Relaxed structures from a DFT study of a C vacancy near the interface of SiO2 on the polar faces of 4H-SiC

They can include metastable forms and reference structures, such as a clean host or a free molecule. Learned potentials proposed many of the starting structures, and made any amorphous part.

A periodic cell (C90H8O63Si120, charge -3, net moment 1 μB), relaxed in HSE06:
281
Lattice="11.0972 0 0 -0.4268 11.089 0 -0.8096 0.6209 25.9901" pbc="T T T"
C 4.158 4.647 0.45
C 3.243 7.736 0.612
C 4.974 1.676 0.655
C 1.943 2.422 0.662
Si 0.705 3.828 0.747
C 6.208 6.892 0.717
C 8.314 9.061 0.733
C 10.876 0.158 0.789
C 7.988 1.067 0.79
C 10.022 3.089 0.752
C 7.096 3.927 0.806
C 9.329 6.073 0.847
C 5.353 9.876 0.792
C 2.342 10.617 0.767
C 0.227 8.324 0.859
Si 3.644 2.962 1.225
Si 5.779 5.147 1.31
C 1.312 5.469 1.266
Si 3.012 5.959 1.278
Si 4.92 8.145 1.345
Si 7.068 10.36 1.315
Si 1.48 0.749 1.388
Si 6.629 2.218 1.385
Si 8.803 4.346 1.427
Si 7.932 7.324 1.362
Si 1.935 8.857 1.367
Si 10.025 9.532 1.41
Si 4.061 11.089 1.373
Si 9.678 1.435 1.52
Si -0.059 6.595 1.557
C 3.601 2.951 3.15
C 5.723 5.133 3.197
C 7.876 7.344 3.247
C 4.873 8.116 3.213
C 7.034 10.331 3.222
C 1.461 0.712 3.269
C 6.587 2.181 3.264
C 0.584 3.627 3.343
C 8.733 4.387 3.296
C 1.904 8.833 3.253
C 9.997 9.556 3.289
C 4.029 11.076 3.252
C 9.596 1.419 3.355
C -0.247 6.626 3.399
Si 4.201 6.311 3.558
Si 3.168 1.238 3.841
Si 5.283 3.431 3.827
Si 2.26 4.227 3.817
Si 6.569 8.576 3.831
Si 6.163 0.456 3.861
Si 0.21 1.97 3.924
Si 8.297 2.669 3.897
Si 10.467 4.854 3.9
Si 7.413 5.618 3.852
Si 1.549 7.017 3.913
Si 9.574 7.833 3.924
Si 3.6 9.328 3.852
Si 0.625 10.056 3.877
Si 8.725 10.786 3.904
C 5.287 3.4 5.743
C 4.39 6.353 5.666
C 6.562 8.579 5.741
C 6.152 0.438 5.762
C 3.166 1.197 5.762
C 0.175 1.895 5.826
C 8.279 2.655 5.789
C 2.318 4.13 5.786
C 10.411 4.882 5.811
C 7.412 5.621 5.756
C 1.454 7.11 5.824
C 9.549 7.844 5.811
C 3.585 9.328 5.761
C 0.605 10.054 5.787
C 8.701 10.777 5.794
Si 5.674 5.148 6.307
Si 4.842 8.055 6.316
Si 1.462 0.691 6.397
Si 9.563 1.414 6.383
Si 6.562 2.165 6.361
Si 3.582 2.92 6.378
Si 0.616 3.642 6.361
Si 8.706 4.392 6.368
Si 2.735 5.857 6.366
Si -0.246 6.607 6.379
Si 7.834 7.349 6.359
Si 1.884 8.818 6.388
Si 9.993 9.559 6.398
Si 6.991 10.29 6.381
Si 4.013 11.046 6.372
C 5.695 5.131 8.23
C 7.835 7.35 8.249
C 1.464 0.688 8.307
C 9.552 1.409 8.271
C 6.558 2.144 8.262
C 3.596 2.898 8.299
C 0.616 3.644 8.272
C 8.701 4.376 8.267
C 2.735 5.858 8.297
C -0.241 6.602 8.273
C 4.859 8.076 8.252
C 1.889 8.824 8.298
C 9.992 9.559 8.297
C 6.991 10.296 8.29
C 4.014 11.038 8.289
Si 10.017 3.125 8.842
Si 6.961 3.88 8.818
Si 9.137 6.132 8.822
Si 7.85 0.935 8.903
Si 4.861 1.668 8.927
Si 1.888 2.422 8.913
Si 4.009 4.626 8.902
Si 1.029 5.361 8.9
Si 6.133 6.846 8.867
Si 3.166 7.58 8.901
Si 0.18 8.319 8.896
Si 8.275 9.063 8.891
Si 5.283 9.793 8.898
Si 2.313 10.542 8.912
Si -0.682 11.288 8.902
C 10.029 3.106 10.716
C 6.957 3.861 10.683
C 9.137 6.134 10.68
C 7.856 0.935 10.827
C 1.887 2.423 10.836
C 4.017 4.621 10.827
C 1.03 5.355 10.826
C 6.141 6.842 10.781
C 3.172 7.582 10.824
C 0.174 8.311 10.799
C 8.275 9.059 10.798
C 5.288 9.795 10.822
C 2.309 10.54 10.813
C -0.687 11.289 10.807
C 4.861 1.661 10.871
Si 8.707 4.366 11.078
Si 1.453 0.69 11.402
Si 9.566 1.438 11.443
Si 6.584 2.177 11.436
Si 0.582 3.633 11.445
Si 5.748 5.105 11.374
Si 2.744 5.856 11.438
Si -0.279 6.574 11.383
Si 7.858 7.311 11.372
Si 4.879 8.072 11.447
Si 1.878 8.812 11.409
Si 9.993 9.556 11.385
Si 6.999 10.291 11.424
Si 3.582 2.912 11.486
Si 4.003 11.01 11.468
C 8.717 4.346 12.808
C 1.457 0.685 13.269
C 5.799 5.09 13.264
C -0.305 6.539 13.293
C 7.88 7.277 13.277
C 1.86 8.804 13.293
C 9.996 9.566 13.264
C 7.002 10.286 13.323
C 9.563 1.46 13.437
C 6.602 2.186 13.38
C 0.543 3.633 13.413
C 2.766 5.868 13.355
C 4.901 8.064 13.402
C 4.002 10.988 13.403
C 3.564 2.928 13.463
Si 10.173 4.8 13.832
Si 7.618 5.445 13.78
Si 9.576 7.819 13.831
Si 6.154 0.435 13.949
Si 8.336 2.889 13.864
Si 5.33 3.422 13.948
Si 4.537 6.306 13.908
Si 1.401 7.078 13.883
Si 6.645 8.532 13.947
Si 0.598 10.051 13.876
Si 8.709 10.781 13.923
Si 3.142 1.153 13.958
Si 0.206 1.88 13.989
Si 2.23 4.203 14.025
Si 3.539 9.223 14.021
C 8.7 4.415 15.125
H 1.243 7.147 15.332
O 4.781 6.17 15.543
O 9.522 7.941 15.466
O 0.65 10.209 15.527
O 6.062 0.432 15.572
O 2.934 1.024 15.595
O 5.497 3.634 15.585
O 1.99 4.485 15.65
O 6.974 8.56 15.585
O 3.316 8.95 15.649
O 8.715 10.509 15.559
O 0.413 1.655 15.658
Si 8.47 8.996 16.113
Si 1.511 0.535 16.216
H 8.684 4.453 16.21
Si 5.179 4.923 16.503
H 10.387 1.753 17.048
Si 6.22 0.729 17.13
Si 2.397 5.14 17.075
O 2.433 6.754 17.078
Si 3.075 8.245 17.097
O 7.446 1.754 17.324
O 3.877 4.588 17.399
O 6.267 5.277 17.64
O 4.886 1.437 17.725
O 8.74 8.921 17.681
O 4.536 8.17 17.774
O 6.07 10.386 17.849
O 1.201 11.464 17.82
O 10.017 1.528 17.911
O 2.093 9.088 18.068
O 1.502 4.589 18.3
Si 8.611 2.121 18.381
O 8.704 3.744 18.506
Si 5.573 9.053 18.626
O 8.936 6.447 18.694
Si 8.386 7.959 18.925
Si 1.475 10.3 18.946
O 6.774 8.055 19.036
Si 4.55 2.198 19.118
O 2.992 2.593 19.219
Si 5.877 5.02 19.232
O 5.483 3.466 19.378
Si 8.696 5.04 19.481
Si 1.893 3.701 19.616
H 4.83 5.913 19.716
O 0.085 9.961 19.682
O 8.202 1.397 19.763
O 4.844 9.545 19.96
O 0.536 2.981 20.114
O 7.218 5.203 20.118
O 9.055 8.548 20.249
O 2.514 10.659 20.155
O 4.957 1.152 20.264
O 9.796 4.81 20.626
Si 4.064 10.756 20.672
O 2.463 4.633 20.827
Si -0.989 9.616 20.849
Si 8.699 1.111 21.276
Si -0.481 3.553 21.255
O 9.263 10.916 21.305
O 9.585 2.406 21.681
O 1.075 6.639 21.76
O -0.25 8.911 22.093
O 7.364 0.905 22.172
Si 1.702 5.197 22.167
O 4.555 10.658 22.199
O 0.476 4.138 22.419
Si 0.223 7.539 22.816
Si 5.654 11.505 23.074
O 10.026 6.662 23.246
O 2.608 5.433 23.464
O 5.244 1.545 23.81
O 8.521 4.422 24.042
O 1.214 7.853 24.048
O 4.239 3.704 24.192
O 9.645 2.038 24.31
O 5.109 6.049 24.27
O 6.749 8.243 24.329
O 3.986 8.258 24.279
O 2.311 10.127 24.276
O 6.214 10.625 24.274
O 0.012 11.38 24.339
O 2.7 1.592 24.356
Si 9.557 5.665 24.45
O 8.756 10.394 24.368
Si 3.759 5.168 24.606
Si 4.142 2.225 24.77
Si 2.472 8.597 24.785
Si 10.063 0.596 24.929
Si 5.352 7.547 24.851
Si 7.37 9.68 24.881
Si 1.516 11.364 24.92
Si 8.675 3.131 25.051
O -0.266 4.914 25.064
O 7.366 2.128 25.379
O 8.732 6.699 25.404
H 1.213 2.879 25.57
H 6.317 4.528 25.703
H 4.515 10.512 25.69
H -0.631 8.835 25.761

A periodic cell (C181H16O126Si240, charge +2), relaxed in HSE06:
563
Lattice="10.6704 11.089 0 -11.524 11.089 0 -0.8096 0.6209 25.9901" pbc="T T T"
C 4.067 4.622 0.452
C 3.63 15.722 0.51
C -7.931 7.627 0.631
C 3.167 7.626 0.602
C 0.946 5.292 0.681
C -4.945 6.864 0.711
C 6.155 6.864 0.691
C -2.826 9.031 0.709
C 8.271 9.034 0.704
C -3.565 12.139 0.737
C 7.532 12.136 0.742
C -6.592 12.73 0.652
C 4.505 12.72 0.656
C 0.54 16.389 0.728
C 1.882 2.38 0.762
C -1.087 3.056 0.798
Si 2.746 5.851 0.75
C -1.913 6.067 0.811
C 0.177 8.291 0.804
C -5.794 9.821 0.786
C 5.299 9.811 0.789
C -8.782 10.564 0.766
C 2.318 10.553 0.764
C -0.676 11.202 0.775
C 10.422 11.207 0.774
C 1.457 13.467 0.769
C -1.515 14.142 0.798
C -4.502 14.983 0.787
C 6.601 14.979 0.786
C -2.341 17.157 0.807
C -0.246 19.38 0.809
Si -7.906 13.974 1.219
Si 3.197 13.989 1.24
Si 2.322 16.942 1.175
Si -6.225 8.088 1.336
Si 4.889 8.08 1.324
Si 1.879 8.823 1.335
Si -4.066 10.329 1.275
Si 7.033 10.327 1.276
Si -5.784 16.231 1.282
Si 5.302 16.22 1.299
Si -3.662 18.414 1.346
Si 1.467 19.906 1.348
Si 0.602 3.569 1.379
Si -2.368 4.32 1.395
Si -0.231 6.592 1.423
Si -3.251 7.324 1.352
Si -1.126 9.506 1.381
Si -7.067 11.043 1.365
Si 4.032 11.046 1.368
Si -10.069 11.744 1.387
Si 1.028 11.751 1.387
Si -4.929 13.265 1.36
Si 6.164 13.266 1.36
Si 0.177 14.669 1.393
Si -2.788 15.411 1.395
Si -0.652 17.674 1.44
Si -1.542 20.59 1.38
Si -1.895 12.457 1.505
Si 9.203 12.453 1.504
C 2.321 16.933 3.126
C -3.214 7.316 3.234
C -6.22 8.077 3.219
C 4.851 8.061 3.209
C 1.922 8.78 3.225
C -4.064 10.315 3.193
C 7.027 10.312 3.193
C -7.065 11.048 3.243
C 4.033 11.035 3.245
C -4.936 13.245 3.242
C 6.165 13.242 3.243
C -7.906 14.023 3.152
C 3.191 13.987 3.166
C -5.838 16.204 3.184
C 5.299 16.203 3.198
C -3.657 18.409 3.23
C 1.477 19.897 3.234
C 0.628 3.633 3.258
C -2.361 4.361 3.266
C -0.188 6.554 3.279
C -1.095 9.517 3.262
C 1.044 11.749 3.264
C -10.057 11.763 3.265
C -1.925 12.476 3.337
C 9.174 12.483 3.337
C 0.188 14.696 3.268
C -2.801 15.448 3.265
C -0.652 17.661 3.291
C -1.528 20.612 3.26
Si -4.506 8.574 3.839
Si 6.599 8.574 3.843
Si 4.878 14.48 3.849
Si 1.911 15.217 3.826
Si 4.017 17.433 3.827
Si 0.207 1.886 3.931
Si 2.319 4.043 3.899
Si -0.664 4.842 3.904
Si -3.666 5.596 3.859
Si 4.516 6.37 3.9
Si 1.45 7.126 3.93
Si -1.519 7.81 3.894
Si -7.493 9.309 3.87
Si 3.608 9.32 3.877
Si 0.609 10.03 3.89
Si 8.726 10.75 3.905
Si -2.376 10.752 3.905
Si -5.353 11.518 3.868
Si 5.742 11.523 3.869
Si -8.347 12.261 3.867
Si 2.757 12.273 3.864
Si -0.219 12.984 3.927
Si -3.227 13.722 3.897
Si 7.866 13.725 3.897
Si -6.211 14.472 3.855
Si -1.082 15.935 3.897
Si -4.084 16.691 3.861
Si 1.069 18.161 3.854
Si -1.941 18.894 3.891
Si 0.19 21.112 3.885
C -3.658 5.597 5.745
C -4.507 8.567 5.733
C 6.584 8.566 5.733
C -6.213 14.471 5.745
C 4.883 14.472 5.744
C 1.914 15.216 5.733
C -4.089 16.686 5.743
C 4.024 17.435 5.726
C 1.064 18.165 5.745
C 0.2 1.902 5.796
C 2.343 4.127 5.754
C -0.656 4.85 5.772
C 4.451 6.346 5.751
C 1.494 7.075 5.773
C -1.509 7.804 5.768
C -7.492 9.307 5.759
C 3.606 9.306 5.762
C 0.623 10.027 5.774
C -2.373 10.753 5.78
C 8.721 10.756 5.779
C -5.355 11.506 5.754
C 5.741 11.508 5.755
C -8.341 12.267 5.759
C 2.756 12.264 5.76
C -0.227 12.985 5.795
C -3.229 13.721 5.771
C 7.867 13.723 5.771
C -1.085 15.939 5.769
C -1.944 18.897 5.768
C 0.192 21.122 5.774
Si 0.621 3.626 6.4
Si -2.38 4.361 6.38
Si 2.762 5.845 6.416
Si -0.233 6.573 6.391
Si -3.238 7.327 6.365
Si -6.214 8.067 6.373
Si 4.887 8.087 6.391
Si 1.912 8.817 6.411
Si -1.088 9.532 6.406
Si -4.082 10.276 6.401
Si 7.014 10.283 6.401
Si -7.058 11.023 6.396
Si 4.037 11.036 6.399
Si -10.044 11.756 6.411
Si 1.055 11.763 6.409
Si -1.945 12.483 6.39
Si 9.145 12.485 6.391
Si -4.934 13.221 6.385
Si 6.154 13.23 6.382
Si -7.898 13.971 6.408
Si 3.184 13.986 6.391
Si 0.213 14.719 6.384
Si -2.794 15.448 6.377
Si -5.784 16.189 6.38
Si 5.297 16.202 6.364
Si 2.334 16.935 6.385
Si -0.643 17.668 6.373
Si -3.66 18.419 6.368
Si 1.48 19.887 6.393
Si -1.515 20.621 6.403
C -2.367 4.359 8.249
C -3.235 7.335 8.234
C -2.795 15.448 8.247
C -5.799 16.202 8.247
C 5.298 16.203 8.241
C -0.64 17.673 8.243
C -3.664 18.424 8.235
C 0.645 3.631 8.262
C 2.759 5.843 8.288
C -0.212 6.583 8.251
C -6.211 8.067 8.262
C 4.886 8.067 8.27
C -9.191 8.799 8.277
C 1.908 8.799 8.285
C -1.085 9.536 8.281
C -4.084 10.281 8.285
C 7.013 10.281 8.285
C -7.063 11.024 8.285
C 4.034 11.023 8.287
C -10.045 11.762 8.291
C 1.052 11.76 8.291
C -1.948 12.481 8.256
C 9.149 12.481 8.256
C -4.944 13.216 8.259
C 6.153 13.217 8.258
C -7.91 13.976 8.29
C 3.186 13.977 8.284
C 0.217 14.719 8.255
C 2.331 16.933 8.277
C -1.513 20.626 8.28
Si -1.94 6.116 8.83
Si -4.529 14.945 8.841
Si 6.561 14.949 8.838
Si -2.36 17.206 8.826
Si -1.061 3.105 8.855
Si 1.049 5.347 8.924
Si -4.935 6.833 8.89
Si -7.909 7.567 8.918
Si 3.19 7.571 8.929
Si 0.196 8.305 8.909
Si -2.802 9.048 8.907
Si -5.789 9.784 8.925
Si 5.309 9.79 8.93
Si -8.765 10.522 8.919
Si 2.332 10.53 8.924
Si -11.762 11.267 8.912
Si -0.664 11.269 8.912
Si -3.649 12.007 8.92
Si 7.446 12.01 8.92
Si -6.639 12.738 8.948
Si 4.455 12.745 8.945
Si -9.615 13.488 8.933
Si 1.483 13.494 8.928
Si -1.483 14.196 8.851
Si -7.488 15.696 8.931
Si 3.606 15.7 8.92
Si 0.626 16.437 8.913
Si -5.357 17.923 8.896
Si -0.228 19.391 8.903
Si -3.227 20.137 8.907
C -1.044 3.093 10.708
C -1.935 6.122 10.671
C -1.471 14.183 10.706
C -4.541 14.937 10.684
C 6.556 14.937 10.683
C -2.362 17.211 10.669
C 1.052 5.343 10.821
C -4.931 6.831 10.781
C -7.904 7.568 10.818
C 3.193 7.569 10.823
C 0.194 8.296 10.79
C -2.802 9.046 10.794
C -5.788 9.785 10.823
C 5.309 9.785 10.825
C -8.769 10.525 10.801
C 2.328 10.526 10.804
C -11.766 11.275 10.796
C -0.668 11.275 10.796
C -3.646 12.013 10.823
C 7.451 12.013 10.823
C -9.616 13.5 10.829
C 1.481 13.5 10.827
C -7.485 15.699 10.825
C 3.611 15.699 10.82
C 0.625 16.432 10.816
C -5.358 17.92 10.784
C -0.233 19.385 10.787
C -3.229 20.135 10.794
C -6.644 12.74 10.867
C 4.453 12.74 10.866
Si -2.366 4.355 11.094
Si -2.791 15.444 11.093
Si -5.327 5.094 11.389
Si -0.259 6.562 11.401
Si -3.217 7.3 11.389
Si -9.2 8.799 11.419
Si 1.896 8.802 11.423
Si -1.085 9.544 11.397
Si -4.078 10.281 11.441
Si 7.021 10.281 11.442
Si -10.052 11.764 11.409
Si 1.044 11.767 11.409
Si -5.751 16.182 11.393
Si -0.684 17.651 11.397
Si -3.641 18.389 11.389
Si -1.51 20.632 11.396
Si -1.511 1.426 11.457
Si 0.602 3.621 11.462
Si 2.764 5.844 11.459
Si -6.197 8.061 11.465
Si 4.902 8.062 11.47
Si -7.076 10.998 11.483
Si 4.022 11 11.484
Si -1.937 12.516 11.456
Si -4.918 13.254 11.454
Si 6.178 13.255 11.453
Si -7.923 13.99 11.505
Si 3.173 13.992 11.502
Si 0.176 14.712 11.458
Si 2.337 16.933 11.454
C -2.358 4.337 12.814
C -2.785 15.427 12.813
C -5.28 5.081 13.264
C -0.286 6.531 13.295
C -3.197 7.268 13.279
C -9.22 8.795 13.289
C 1.877 8.796 13.292
C -1.081 9.558 13.261
C -4.078 10.28 13.325
C 7.019 10.28 13.325
C -10.048 11.767 13.261
C 1.049 11.767 13.262
C -5.706 16.17 13.266
C -0.713 17.62 13.293
C -3.623 18.357 13.279
C -1.508 20.646 13.26
C -1.515 1.452 13.427
C 0.563 3.625 13.406
C 2.784 5.859 13.356
C -6.178 8.055 13.402
C 4.919 8.055 13.404
C -7.078 10.979 13.4
C 4.019 10.98 13.401
C -1.942 12.542 13.426
C -4.903 13.267 13.38
C 6.194 13.267 13.379
C 0.136 14.715 13.405
C 2.357 16.948 13.354
C -7.942 14.01 13.459
C 3.155 14.011 13.458
Si -0.905 4.792 13.844
Si -3.46 5.436 13.789
Si -1.503 7.814 13.844
Si -1.33 15.881 13.842
Si -3.885 16.525 13.79
Si -1.928 18.903 13.843
Si -2.743 2.881 13.873
Si -6.542 6.298 13.919
Si 4.555 6.298 13.922
Si 1.42 7.072 13.895
Si -10.48 10.045 13.881
Si 0.617 10.047 13.883
Si -2.369 10.775 13.928
Si 8.729 10.774 13.928
Si -3.168 13.97 13.873
Si 0.994 18.16 13.892
Si 0.224 1.872 13.992
Si 2.245 4.196 14.039
Si -4.433 8.526 13.959
Si 6.665 8.526 13.959
Si -7.543 9.213 14.033
Si 3.554 9.215 14.034
Si -5.355 11.518 13.965
Si 5.742 11.519 13.966
Si -8.364 12.235 13.961
Si 2.733 12.237 13.96
Si -0.203 12.963 13.991
Si -6.176 14.504 13.96
Si 4.921 14.505 13.959
Si 1.818 15.286 14.04
C -2.379 4.406 15.129
C -2.804 15.496 15.129
H 1.259 7.142 15.341
H 0.832 18.231 15.339
O -6.303 6.16 15.545
O 4.792 6.16 15.547
O -1.558 7.944 15.472
O -10.428 10.213 15.523
O 0.669 10.216 15.524
O -1.984 19.032 15.471
O 0.426 1.655 15.649
O -4.103 8.561 15.586
O 6.993 8.56 15.586
O -7.774 8.935 15.646
O 3.323 8.935 15.648
O -2.362 10.512 15.556
O 8.736 10.511 15.555
O -5.464 11.533 15.578
O 5.632 11.533 15.579
O -8.574 12.117 15.588
O 2.524 12.118 15.588
O 0 12.747 15.648
O -6.015 14.718 15.587
O 5.086 14.719 15.586
O 1.987 4.486 15.65
O 1.561 15.574 15.653
Si -2.609 9.003 16.123
Si -3.035 20.09 16.123
H -2.396 4.447 16.214
Si -9.997 11.63 16.215
Si 1.101 11.634 16.215
H -2.821 15.537 16.214
Si -6.345 16.001 16.517
Si 4.755 16.002 16.516
H -0.702 1.762 17.09
Si 2.393 5.136 17.086
O 2.435 6.749 17.084
Si -8.024 8.242 17.108
Si 3.07 8.244 17.11
Si -5.304 11.835 17.143
Si 5.787 11.837 17.144
H -1.125 12.858 17.091
Si 1.969 16.223 17.09
O 2.012 17.837 17.081
O -4.074 12.861 17.32
O 7.019 12.862 17.321
O -7.653 15.659 17.398
O 3.448 15.657 17.397
O -4.832 5.275 17.651
O -2.344 8.945 17.69
O -6.636 12.544 17.745
O 4.456 12.549 17.746
O -5.261 16.361 17.652
O -2.774 20.032 17.689
O -6.567 8.185 17.789
O 4.525 8.187 17.795
O -9.878 11.49 17.814
O 1.222 11.494 17.815
O -1.085 1.544 17.949
O -5.028 10.402 17.855
O 6.06 10.404 17.859
O -1.508 12.635 17.948
O -9.021 9.093 18.056
O 2.073 9.096 18.057
O 1.496 4.583 18.314
O 1.077 15.676 18.324
Si -2.919 13.245 18.38
Si 8.175 13.245 18.38
O -2.386 3.777 18.505
O -2.815 14.866 18.506
Si -5.522 9.067 18.631
Si 5.572 9.068 18.636
O -2.15 6.478 18.706
O -2.583 17.566 18.706
Si -2.71 7.985 18.931
Si -9.624 10.315 18.93
Si 1.476 10.321 18.929
Si -3.14 19.072 18.931
O -4.319 8.071 19.041
O -4.75 19.159 19.038
Si -6.977 13.301 19.139
Si 4.121 13.308 19.141
Si -5.227 5.038 19.245
Si -5.655 16.124 19.246
O -8.54 13.685 19.263
O 2.56 13.693 19.276
O -6.056 14.573 19.416
O 5.048 14.575 19.415
Si -2.41 5.072 19.477
Si -2.837 16.16 19.481
Si 1.878 3.699 19.627
Si 1.455 14.798 19.645
H -6.275 5.938 19.718
O 0.069 10.023 19.654
H -6.702 17.024 19.719
O -0.363 21.106 19.651
O -3.352 12.548 19.776
O 7.741 12.553 19.779
O -6.236 9.557 19.98
O 4.864 9.556 19.989
O -3.882 5.228 20.128
O -4.312 16.313 20.13
O 0.526 3.001 20.181
O -8.592 10.653 20.153
O 2.509 10.656 20.154
O 0.1 14.096 20.187
O -2.044 8.587 20.262
O -6.576 12.253 20.291
O 4.53 12.255 20.288
O -2.481 19.678 20.261
O -1.319 4.847 20.643
O -1.748 15.937 20.646
Si -7.045 10.76 20.659
Si 4.057 10.766 20.66
Si -1.008 9.692 20.805
Si -1.437 20.775 20.806
O 2.433 4.651 20.853
O 2.005 15.743 20.874
Si -0.52 3.59 21.276
O -1.852 10.973 21.313
O 9.242 10.972 21.308
Si 8.245 12.249 21.272
Si -2.849 12.252 21.272
Si -0.945 14.686 21.285
O -1.554 2.453 21.738
O -1.981 13.544 21.737
O 1.063 6.696 21.759
O 0.632 17.786 21.764
Si 1.651 5.233 22.142
O -0.233 9.018 22.07
O -0.668 20.106 22.069
O -6.579 10.667 22.212
O 4.514 10.677 22.217
O -4.171 12.019 22.205
O 6.925 12.025 22.21
Si 1.225 16.331 22.169
O 0.411 4.217 22.476
O -0.019 15.307 22.485
Si 0.191 7.633 22.741
Si -0.229 18.727 22.755
Si -5.469 11.508 23.049
Si 5.62 11.528 23.053
O -1.127 6.793 23.209
O -1.548 17.885 23.221
O 2.551 5.48 23.481
O 2.102 16.577 23.512
O -6.298 12.623 23.85
O 4.792 12.65 23.843
O 1.152 7.903 24.045
O 0.719 19.016 24.046
O -2.311 4.466 24.122
O -2.699 15.555 24.126
O -7.35 14.772 24.215
O 3.709 14.794 24.247
O -1.337 2.05 24.341
O -6.026 5.999 24.326
O -7.16 8.196 24.285
O -4.413 8.235 24.308
O 3.942 8.187 24.266
O -8.714 10.126 24.35
O 2.378 10.141 24.322
O -4.926 10.64 24.29
O 6.156 10.654 24.297
O -11.097 11.266 24.347
O -1.774 13.121 24.339
O -6.419 17.095 24.287
O -4.834 19.346 24.289
O -2.38 10.368 24.362
O -0.005 11.252 24.351
O -8.899 12.688 24.388
O 2.194 12.69 24.388
O -2.813 21.484 24.353
Si -1.538 5.872 24.457
Si -7.792 16.247 24.527
Si -1.93 16.968 24.482
Si 3.249 16.265 24.609
Si 2.449 8.594 24.71
Si -5.784 7.518 24.831
Si 5.336 7.527 24.809
Si -8.659 8.568 24.769
Si -3.781 9.668 24.841
Si 7.317 9.691 24.837
Si -7.432 13.276 24.751
Si 3.658 13.298 24.758
Si -9.598 11.329 24.911
Si 1.492 11.343 24.909
Si -1.472 11.631 24.9
Si 9.633 11.643 24.898
Si -2.314 3.124 25.062
Si -2.732 14.216 25.061
O -0.126 5.602 25.274
O -0.528 16.752 25.31
O -2.515 6.785 25.374
O -4.088 13.244 25.356
O 7.017 13.23 25.359
O -2.97 17.854 25.369
H 0.986 2.999 25.658
H -0.661 8.877 25.7
H 4.468 10.448 25.686
H -6.633 10.453 25.684
H 0.564 14.1 25.665
H -5.275 15.586 25.684
H 5.819 15.588 25.682
H -1.073 19.954 25.705
